Relaxed structures from a DFT study of As on Cu's site at the top of the slip by 1/6[11-2] on (111) in Cu (Fm-3m)

They can include metastable forms and reference structures, such as a clean host or a free molecule. Learned potentials proposed many of the starting structures, and made any amorphous part.

A guest at one site (AsCu131), relaxed in r2SCAN with the slip held:
132
Lattice="7.5852 -4.3793 0 0 8.7586 0 -0.5942 -0.343 22.775" pbc="T T T"
Cu 6.32 -3.651 0.992
Cu 2.529 -1.459 0.99
Cu 5.058 -1.46 0.992
Cu 1.263 0.729 0.987
Cu 3.793 0.729 0.986
Cu 6.322 0.729 0.991
Cu 0 2.919 0.99
Cu 2.528 2.921 0.986
Cu 5.057 2.92 0.99
Cu 1.264 5.11 0.992
Cu 3.792 5.111 0.991
Cu -0.001 7.299 0.992
Cu 1.264 -0.73 3.049
Cu 0 1.459 3.049
Cu 2.528 1.46 3.042
Cu 5.057 1.458 3.049
Cu 3.792 3.65 3.049
Cu 5.057 -2.92 3.052
Cu 3.793 -0.729 3.051
Cu 6.323 -0.731 3.054
Cu 1.265 3.649 3.051
Cu 6.32 3.649 3.055
Cu 0 5.839 3.052
Cu 2.528 5.841 3.054
Cu 3.795 -2.189 5.114
Cu 6.32 -2.192 5.114
Cu -0.003 -0.002 5.112
Cu 2.528 0 5.11
Cu 5.061 -0.003 5.112
Cu 1.264 2.189 5.11
Cu 3.794 2.19 5.107
Cu 6.321 2.187 5.114
Cu 0.002 4.381 5.114
Cu 2.528 4.385 5.112
Cu 5.055 4.38 5.114
Cu 1.262 6.57 5.114
Cu 6.316 -3.649 7.178
Cu 2.527 -1.474 7.172
Cu 5.056 -1.462 7.182
Cu 1.247 0.72 7.16
Cu 3.812 0.723 7.154
Cu 6.323 0.73 7.182
Cu -0.013 2.926 7.172
Cu 2.532 2.94 7.154
Cu 5.07 2.927 7.173
Cu 1.262 5.11 7.182
Cu 3.794 5.111 7.182
Cu -0.002 7.295 7.178
Cu 5.057 -2.914 9.258
Cu 1.239 -0.759 9.26
Cu 3.807 -0.752 9.258
Cu 6.322 -0.727 9.259
Cu -0.038 1.453 9.26
As 2.519 1.454 9.252
Cu 5.092 1.469 9.263
Cu 6.322 3.65 9.258
Cu 1.252 3.673 9.258
Cu 3.818 3.675 9.263
Cu 0.005 5.836 9.258
Cu 2.532 5.838 9.259
Cu 4.46 -1.8 11.394
Cu 6.984 -1.805 11.393
Cu 0.637 0.368 11.422
Cu 3.204 0.384 11.412
Cu 5.734 0.385 11.397
Cu 1.935 2.583 11.412
Cu 4.498 2.597 11.425
Cu 6.992 2.571 11.385
Cu 0.671 4.762 11.394
Cu 3.201 4.773 11.397
Cu 5.722 4.77 11.385
Cu 1.929 6.951 11.393
Cu 6.986 -3.259 13.463
Cu 3.196 -1.075 13.457
Cu 5.724 -1.071 13.459
Cu 1.932 1.116 13.464
Cu 4.463 1.118 13.462
Cu 6.993 1.118 13.459
Cu 0.666 3.305 13.457
Cu 3.2 3.306 13.462
Cu 5.736 3.311 13.471
Cu 1.935 5.493 13.459
Cu 4.465 5.497 13.459
Cu 0.671 7.679 13.463
Cu 5.727 -2.532 15.522
Cu 1.935 -0.344 15.524
Cu 4.461 -0.344 15.52
Cu 6.991 -0.342 15.518
Cu 0.67 1.848 15.524
Cu 3.199 1.847 15.527
Cu 5.726 1.846 15.523
Cu 1.933 4.035 15.52
Cu 4.462 4.036 15.523
Cu 6.994 4.038 15.523
Cu 0.671 6.225 15.522
Cu 3.199 6.225 15.518
Cu 4.462 -1.803 17.58
Cu 6.991 -1.802 17.582
Cu 0.671 0.387 17.586
Cu 3.199 0.386 17.585
Cu 5.726 0.386 17.581
Cu 1.934 2.577 17.585
Cu 4.463 2.577 17.584
Cu 6.992 2.577 17.581
Cu 0.669 4.766 17.58
Cu 3.197 4.765 17.581
Cu 5.728 4.766 17.581
Cu 1.935 6.955 17.582
Cu 6.99 -3.262 19.644
Cu 3.199 -1.074 19.644
Cu 5.727 -1.074 19.643
Cu 1.935 1.117 19.644
Cu 4.464 1.116 19.644
Cu 6.991 1.117 19.641
Cu 0.67 3.307 19.644
Cu 3.198 3.307 19.644
Cu 5.727 3.306 19.643
Cu 1.934 5.496 19.643
Cu 4.462 5.496 19.641
Cu 0.67 7.685 19.644
Cu 5.727 -2.533 21.705
Cu 1.934 -0.343 21.703
Cu 4.464 -0.344 21.704
Cu 6.991 -0.343 21.704
Cu 0.67 1.847 21.703
Cu 3.199 1.847 21.703
Cu 5.727 1.846 21.704
Cu 1.934 4.037 21.704
Cu 4.462 4.036 21.704
Cu 6.99 4.036 21.704
Cu 0.67 6.226 21.705
Cu 3.198 6.226 21.704

A guest at one site (AsCu131), relaxed in r2SCAN with the slip held:
132
Lattice="7.5852 -4.3793 0 0 8.7586 0 -0.5942 -0.343 22.775" pbc="T T T"
Cu 6.321 -3.65 0.983
Cu 2.529 -1.459 0.984
Cu 5.059 -1.461 0.988
Cu 1.264 0.73 0.975
Cu 3.793 0.729 0.983
Cu 6.321 0.73 0.986
Cu 0.001 2.92 0.984
Cu 2.528 2.921 0.983
Cu 5.055 2.918 0.989
Cu 1.264 5.112 0.988
Cu 3.793 5.109 0.986
Cu -0.001 7.299 0.983
Cu 5.056 -2.922 3.048
Cu 1.264 -0.73 3.041
Cu 3.797 -0.733 3.045
Cu 6.322 -0.728 3.049
Cu -0.001 1.46 3.041
Cu 2.529 1.46 3.04
Cu 5.058 1.457 3.048
Cu 6.317 3.647 3.045
Cu 1.264 3.655 3.045
Cu 3.791 3.652 3.048
Cu -0.003 5.84 3.048
Cu 2.531 5.839 3.049
Cu 3.793 -2.192 5.117
Cu 6.308 -2.182 5.105
Cu -0.017 -0.01 5.089
Cu 2.545 -0.01 5.088
Cu 5.059 0.001 5.117
Cu 1.264 2.209 5.088
Cu 3.805 2.197 5.104
Cu 6.321 2.188 5.116
Cu -0.002 4.381 5.117
Cu 2.531 4.38 5.117
Cu 5.055 4.38 5.116
Cu 1.264 6.554 5.105
Cu 6.289 -3.649 7.192
Cu 2.545 -1.488 7.193
Cu 5.057 -1.46 7.193
As 1.267 0.731 7.2
Cu 3.824 0.729 7.193
Cu 6.32 0.73 7.191
Cu -0.016 2.948 7.193
Cu 2.544 2.947 7.193
Cu 5.056 2.919 7.189
Cu 1.264 5.109 7.193
Cu 3.793 5.108 7.191
Cu -0.016 7.271 7.192
Cu 5.053 -2.919 9.269
Cu 1.261 -0.75 9.302
Cu 3.806 -0.734 9.284
Cu 6.323 -0.727 9.27
Cu -0.019 1.468 9.302
Cu 2.547 1.471 9.303
Cu 5.06 1.459 9.267
Cu 6.305 3.64 9.278
Cu 1.267 3.663 9.284
Cu 3.793 3.652 9.267
Cu -0.001 5.836 9.269
Cu 2.531 5.839 9.27
Cu 4.464 -1.806 11.399
Cu 6.988 -1.798 11.399
Cu 0.673 0.388 11.404
Cu 3.198 0.383 11.402
Cu 5.727 0.389 11.391
Cu 1.93 2.578 11.402
Cu 4.46 2.575 11.389
Cu 6.993 2.577 11.389
Cu 0.668 4.769 11.399
Cu 3.2 4.765 11.391
Cu 5.728 4.767 11.389
Cu 1.937 6.951 11.399
Cu 6.989 -3.262 13.459
Cu 3.198 -1.074 13.46
Cu 5.726 -1.07 13.457
Cu 1.935 1.117 13.467
Cu 4.462 1.117 13.457
Cu 6.991 1.119 13.457
Cu 0.669 3.307 13.46
Cu 3.199 3.306 13.457
Cu 5.727 3.307 13.451
Cu 1.936 5.494 13.457
Cu 4.464 5.495 13.457
Cu 0.67 7.684 13.459
Cu 5.726 -2.531 15.517
Cu 1.934 -0.344 15.521
Cu 4.462 -0.343 15.517
Cu 6.99 -0.342 15.517
Cu 0.669 1.847 15.521
Cu 3.199 1.847 15.52
Cu 5.727 1.848 15.515
Cu 1.934 4.035 15.517
Cu 4.464 4.036 15.515
Cu 6.991 4.036 15.518
Cu 0.671 6.225 15.517
Cu 3.199 6.225 15.517
Cu 4.462 -1.803 17.578
Cu 6.991 -1.802 17.578
Cu 0.67 0.387 17.579
Cu 3.199 0.387 17.579
Cu 5.726 0.387 17.577
Cu 1.934 2.577 17.579
Cu 4.463 2.577 17.578
Cu 6.991 2.576 17.578
Cu 0.669 4.766 17.578
Cu 3.199 4.766 17.577
Cu 5.726 4.766 17.578
Cu 1.935 6.955 17.578
Cu 6.991 -3.262 19.637
Cu 3.199 -1.074 19.638
Cu 5.727 -1.073 19.639
Cu 1.935 1.117 19.638
Cu 4.463 1.116 19.639
Cu 6.99 1.117 19.64
Cu 0.67 3.308 19.638
Cu 3.198 3.307 19.639
Cu 5.726 3.306 19.638
Cu 1.934 5.496 19.639
Cu 4.462 5.495 19.64
Cu 0.67 7.685 19.637
Cu 5.728 -2.533 21.699
Cu 1.936 -0.344 21.696
Cu 4.464 -0.344 21.7
Cu 6.992 -0.342 21.701
Cu 0.67 1.848 21.696
Cu 3.198 1.846 21.699
Cu 5.725 1.847 21.701
Cu 1.934 4.038 21.7
Cu 4.462 4.035 21.701
Cu 6.99 4.036 21.696
Cu 0.67 6.227 21.699
Cu 3.199 6.226 21.701

A guest at one site (AsCu131), relaxed in r2SCAN with the slip held:
132
Lattice="7.5852 -4.3793 0 0 8.7586 0 -0.5942 -0.343 22.775" pbc="T T T"
Cu 6.32 -3.649 0.976
Cu 2.532 -1.462 0.98
Cu 5.057 -1.458 0.983
Cu 1.265 0.73 0.976
Cu 3.794 0.728 0.983
Cu 6.319 0.73 0.982
Cu 0 2.924 0.98
Cu 2.528 2.921 0.983
Cu 5.054 2.918 0.98
Cu 1.266 5.109 0.983
Cu 3.791 5.107 0.982
Cu 0 7.298 0.976
Cu 5.044 -2.912 3.039
Cu 1.281 -0.74 3.023
Cu 0 1.479 3.023
Cu 2.541 1.467 3.039
Cu 6.304 3.64 3.023
Cu 0 5.824 3.039
Cu 3.794 -0.728 3.05
Cu 6.319 -0.729 3.05
Cu 5.057 1.458 3.05
Cu 1.267 3.65 3.05
Cu 3.791 3.651 3.05
Cu 2.528 5.837 3.05
Cu 3.793 -2.19 5.127
Cu 6.305 -2.162 5.128
As 0 0 5.129
Cu 2.561 0 5.128
Cu 5.056 0.001 5.127
Cu 1.28 2.218 5.128
Cu 3.792 2.189 5.127
Cu 6.305 2.162 5.127
Cu 0 4.38 5.127
Cu 2.529 4.379 5.127
Cu 5.024 4.379 5.127
Cu 1.281 6.541 5.128
Cu 6.304 -3.64 7.232
Cu 2.541 -1.467 7.215
Cu 5.057 -1.457 7.204
Cu 1.281 0.74 7.232
Cu 3.794 0.729 7.204
Cu 6.319 0.729 7.204
Cu 0 2.934 7.215
Cu 2.528 2.922 7.204
Cu 5.044 2.912 7.215
Cu 1.266 5.108 7.204
Cu 3.791 5.107 7.204
Cu 0 7.28 7.232
Cu 5.053 -2.918 9.276
Cu 1.265 -0.73 9.279
Cu 3.794 -0.728 9.273
Cu 6.319 -0.73 9.272
Cu 0.001 1.461 9.279
Cu 2.532 1.462 9.276
Cu 5.057 1.457 9.272
Cu 1.267 3.65 9.273
Cu 6.32 3.649 9.279
Cu 3.79 3.651 9.272
Cu 0 5.835 9.276
Cu 2.528 5.837 9.272
Cu 4.462 -1.802 11.391
Cu 6.99 -1.802 11.392
Cu 0.67 0.387 11.399
Cu 3.197 0.386 11.393
Cu 5.728 0.388 11.392
Cu 1.933 2.576 11.393
Cu 4.464 2.577 11.388
Cu 6.991 2.575 11.394
Cu 0.671 4.765 11.391
Cu 3.2 4.766 11.392
Cu 5.726 4.767 11.394
Cu 1.934 6.955 11.392
Cu 6.99 -3.262 13.456
Cu 3.198 -1.073 13.453
Cu 5.727 -1.073 13.452
Cu 1.935 1.117 13.455
Cu 4.463 1.118 13.452
Cu 6.992 1.116 13.454
Cu 0.669 3.306 13.453
Cu 3.199 3.306 13.452
Cu 5.727 3.306 13.455
Cu 1.934 5.496 13.452
Cu 4.462 5.497 13.454
Cu 0.671 7.685 13.456
Cu 5.727 -2.532 15.514
Cu 1.935 -0.343 15.514
Cu 4.462 -0.343 15.512
Cu 6.991 -0.343 15.513
Cu 0.67 1.847 15.514
Cu 3.199 1.847 15.513
Cu 5.727 1.846 15.513
Cu 1.934 4.036 15.512
Cu 4.462 4.037 15.513
Cu 6.991 4.036 15.514
Cu 0.671 6.225 15.514
Cu 3.198 6.226 15.513
Cu 4.463 -1.803 17.574
Cu 6.991 -1.802 17.573
Cu 0.671 0.387 17.573
Cu 3.199 0.386 17.574
Cu 5.726 0.387 17.574
Cu 1.934 2.577 17.574
Cu 4.462 2.576 17.573
Cu 6.991 2.576 17.572
Cu 0.67 4.766 17.574
Cu 3.198 4.766 17.574
Cu 5.727 4.766 17.572
Cu 1.935 6.955 17.573
Cu 6.991 -3.261 19.631
Cu 3.199 -1.074 19.635
Cu 5.727 -1.072 19.635
Cu 1.934 1.117 19.634
Cu 4.461 1.117 19.635
Cu 6.991 1.118 19.634
Cu 0.67 3.307 19.635
Cu 3.198 3.305 19.635
Cu 5.726 3.306 19.631
Cu 1.935 5.496 19.635
Cu 4.463 5.496 19.634
Cu 0.671 7.685 19.631
Cu 5.727 -2.532 21.694
Cu 1.935 -0.344 21.693
Cu 4.463 -0.343 21.695
Cu 6.991 -0.341 21.697
Cu 0.67 1.848 21.693
Cu 3.197 1.846 21.698
Cu 5.726 1.847 21.693
Cu 1.934 4.036 21.695
Cu 4.462 4.036 21.693
Cu 6.991 4.036 21.686
Cu 0.671 6.226 21.694
Cu 3.2 6.225 21.697

A guest at one site (AsCu131), relaxed in r2SCAN with the slip held:
132
Lattice="7.5852 -4.3793 0 0 8.7586 0 -0.5942 -0.343 22.775" pbc="T T T"
Cu 6.289 -3.649 0.997
Cu 2.545 -1.488 0.997
Cu 5.057 -1.46 0.997
As 1.264 0.73 0.997
Cu 3.825 0.73 0.997
Cu 6.321 0.73 0.997
Cu -0.016 2.948 0.997
Cu 2.544 2.948 0.997
Cu 5.057 2.92 0.997
Cu 1.264 5.109 0.997
Cu 3.793 5.109 0.997
Cu -0.016 7.271 0.997
Cu 5.055 -2.921 3.074
Cu 1.264 -0.749 3.102
Cu 3.805 -0.737 3.085
Cu 6.321 -0.728 3.074
Cu -0.016 1.47 3.102
Cu 2.545 1.47 3.101
Cu 5.058 1.459 3.074
Cu 6.308 3.642 3.086
Cu 1.264 3.664 3.085
Cu 3.792 3.651 3.074
Cu -0.002 5.838 3.074
Cu 2.53 5.838 3.074
Cu 3.792 -2.192 5.141
Cu 6.317 -2.187 5.144
Cu -0.001 0 5.149
Cu 2.529 0 5.148
Cu 5.058 0.002 5.142
Cu 1.265 2.191 5.148
Cu 3.796 2.192 5.144
Cu 6.322 2.188 5.142
Cu -0.002 4.38 5.141
Cu 2.531 4.379 5.142
Cu 5.055 4.381 5.142
Cu 1.264 6.565 5.144
Cu 6.32 -3.649 7.205
Cu 2.528 -1.46 7.205
Cu 5.055 -1.459 7.201
Cu 1.265 0.73 7.213
Cu 3.793 0.73 7.205
Cu 6.321 0.73 7.204
Cu -0.001 2.919 7.205
Cu 2.529 2.92 7.205
Cu 5.058 2.92 7.2
Cu 1.264 5.107 7.201
Cu 3.793 5.109 7.204
Cu 0 7.298 7.205
Cu 5.056 -2.919 9.265
Cu 1.264 -0.731 9.268
Cu 3.792 -0.73 9.266
Cu 6.32 -0.73 9.264
Cu -0.001 1.46 9.268
Cu 2.53 1.461 9.268
Cu 5.058 1.461 9.264
Cu 1.264 3.649 9.266
Cu 3.794 3.649 9.264
Cu 6.321 3.649 9.266
Cu 0 5.838 9.265
Cu 2.528 5.839 9.264
Cu 4.463 -1.803 11.383
Cu 6.991 -1.801 11.383
Cu 0.67 0.387 11.383
Cu 3.199 0.386 11.383
Cu 5.726 0.387 11.381
Cu 1.934 2.577 11.383
Cu 4.462 2.576 11.382
Cu 6.991 2.576 11.382
Cu 0.67 4.767 11.383
Cu 3.198 4.766 11.381
Cu 5.727 4.766 11.382
Cu 1.935 6.955 11.383
Cu 6.991 -3.262 13.443
Cu 3.199 -1.073 13.443
Cu 5.727 -1.073 13.444
Cu 1.935 1.117 13.443
Cu 4.463 1.116 13.444
Cu 6.99 1.117 13.445
Cu 0.67 3.307 13.443
Cu 3.198 3.307 13.444
Cu 5.726 3.306 13.443
Cu 1.935 5.496 13.444
Cu 4.462 5.495 13.445
Cu 0.67 7.685 13.443
Cu 5.727 -2.533 15.503
Cu 1.935 -0.344 15.501
Cu 4.463 -0.344 15.505
Cu 6.991 -0.342 15.505
Cu 0.67 1.848 15.501
Cu 3.198 1.847 15.504
Cu 5.725 1.847 15.505
Cu 1.934 4.037 15.505
Cu 4.462 4.035 15.505
Cu 6.99 4.036 15.501
Cu 0.67 6.227 15.503
Cu 3.199 6.226 15.505
Cu 4.464 -1.804 17.567
Cu 6.991 -1.802 17.563
Cu 0.67 0.387 17.555
Cu 3.199 0.386 17.563
Cu 5.727 0.387 17.564
Cu 1.934 2.577 17.563
Cu 4.461 2.576 17.567
Cu 6.99 2.576 17.562
Cu 0.67 4.768 17.567
Cu 3.198 4.766 17.564
Cu 5.726 4.766 17.562
Cu 1.935 6.956 17.563
Cu 6.99 -3.262 19.621
Cu 3.202 -1.075 19.624
Cu 5.728 -1.071 19.627
Cu 1.935 1.117 19.62
Cu 4.464 1.115 19.627
Cu 6.989 1.117 19.627
Cu 0.67 3.311 19.624
Cu 3.198 3.308 19.627
Cu 5.723 3.304 19.624
Cu 1.936 5.496 19.627
Cu 4.461 5.494 19.627
Cu 0.67 7.685 19.621
Cu 5.714 -2.525 21.683
Cu 1.951 -0.353 21.667
Cu 4.465 -0.341 21.695
Cu 6.989 -0.342 21.695
Cu 5.727 1.845 21.695
Cu 0.67 1.866 21.667
Cu 3.211 1.854 21.683
Cu 1.937 4.037 21.695
Cu 4.461 4.037 21.695
Cu 6.974 4.026 21.667
Cu 0.67 6.211 21.683
Cu 3.198 6.224 21.695

A guest at one site (AsCu131), relaxed in r2SCAN with the slip held:
132
Lattice="7.5852 -4.3793 0 0 8.7586 0 -0.5942 -0.343 22.775" pbc="T T T"
Cu 6.321 -3.648 1.009
Cu 2.526 -1.461 1.009
Cu 5.059 -1.461 1.009
Cu 1.252 0.723 1.02
Cu 3.793 0.711 1.036
Cu 6.334 0.722 1.02
Cu -0.002 2.918 1.009
Cu 2.512 2.929 1.036
Cu 5.074 2.929 1.036
Cu 1.264 5.112 1.009
Cu 3.793 5.124 1.02
Cu 0.001 7.298 1.009
Cu 5.059 -2.919 3.077
Cu 1.265 -0.732 3.076
Cu 3.792 -0.734 3.079
Cu 6.32 -0.732 3.076
Cu -0.001 1.461 3.076
Cu 2.528 1.459 3.083
Cu 5.058 1.459 3.083
Cu 1.26 3.652 3.079
Cu 3.793 3.65 3.083
Cu 6.324 3.651 3.079
Cu 0.001 5.841 3.077
Cu 2.526 5.839 3.076
Cu 3.793 -2.191 5.137
Cu 6.321 -2.19 5.139
Cu 0.001 0.001 5.136
Cu 2.529 -0.001 5.14
Cu 5.056 0 5.14
Cu 1.263 2.19 5.14
Cu 3.793 2.19 5.148
Cu 6.321 2.19 5.141
Cu -0.001 4.38 5.137
Cu 2.528 4.379 5.14
Cu 5.058 4.379 5.141
Cu 1.264 6.569 5.139
Cu 6.322 -3.649 7.198
Cu 2.529 -1.461 7.198
Cu 5.056 -1.46 7.198
Cu 1.264 0.73 7.199
Cu 3.793 0.729 7.202
Cu 6.32 0.73 7.2
Cu -0.001 2.92 7.198
Cu 2.527 2.92 7.202
Cu 5.058 2.92 7.202
Cu 1.263 5.109 7.198
Cu 3.793 5.108 7.2
Cu 0.001 7.3 7.198
Cu 5.057 -2.919 9.26
Cu 1.265 -0.73 9.26
Cu 3.793 -0.731 9.261
Cu 6.321 -0.73 9.26
Cu 0 1.46 9.26
Cu 2.528 1.459 9.261
Cu 5.057 1.459 9.261
Cu 3.792 3.65 9.261
Cu 6.322 3.65 9.261
Cu 1.263 3.65 9.261
Cu 0 5.839 9.26
Cu 2.528 5.839 9.26
Cu 4.463 -1.803 11.378
Cu 6.991 -1.803 11.379
Cu 0.669 0.386 11.377
Cu 3.199 0.387 11.377
Cu 5.728 0.386 11.377
Cu 1.934 2.577 11.377
Cu 4.463 2.577 11.377
Cu 6.991 2.576 11.378
Cu 0.67 4.767 11.378
Cu 3.198 4.767 11.377
Cu 5.726 4.766 11.378
Cu 1.934 6.956 11.379
Cu 6.99 -3.264 13.44
Cu 3.198 -1.072 13.439
Cu 5.728 -1.073 13.44
Cu 1.933 1.116 13.436
Cu 4.464 1.116 13.436
Cu 6.992 1.116 13.44
Cu 0.671 3.306 13.439
Cu 3.198 3.308 13.436
Cu 5.727 3.306 13.439
Cu 1.935 5.497 13.44
Cu 4.462 5.497 13.44
Cu 0.669 7.686 13.44
Cu 5.727 -2.533 15.499
Cu 1.933 -0.343 15.497
Cu 4.463 -0.343 15.498
Cu 6.992 -0.344 15.502
Cu 0.67 1.846 15.497
Cu 3.198 1.846 15.49
Cu 5.728 1.846 15.498
Cu 1.935 4.037 15.498
Cu 4.462 4.037 15.498
Cu 6.99 4.035 15.502
Cu 0.67 6.226 15.499
Cu 3.198 6.228 15.502
Cu 4.465 -1.803 17.562
Cu 6.99 -1.805 17.562
Cu 0.667 0.385 17.559
Cu 3.198 0.386 17.556
Cu 5.731 0.385 17.559
Cu 1.933 2.577 17.556
Cu 4.463 2.577 17.555
Cu 6.992 2.575 17.562
Cu 0.671 4.768 17.562
Cu 3.198 4.771 17.559
Cu 5.726 4.768 17.562
Cu 1.932 6.956 17.562
Cu 6.989 -3.261 19.629
Cu 3.198 -1.088 19.618
Cu 5.727 -1.075 19.63
Cu 1.917 1.107 19.602
Cu 4.479 1.107 19.602
Cu 6.993 1.118 19.63
Cu 0.657 3.314 19.618
Cu 3.198 3.326 19.602
Cu 5.739 3.314 19.618
Cu 1.932 5.497 19.63
Cu 4.465 5.497 19.63
Cu 0.67 7.684 19.629
Cu 5.727 -2.533 21.707
Cu 1.918 -0.371 21.706
Cu 4.479 -0.371 21.707
Cu 6.991 -0.343 21.707
Cu 0.638 1.847 21.706
As 3.198 1.847 21.707
Cu 5.759 1.846 21.707
Cu 6.991 4.036 21.707
Cu 1.918 4.065 21.707
Cu 4.478 4.064 21.707
Cu 0.67 6.227 21.707
Cu 3.198 6.226 21.707
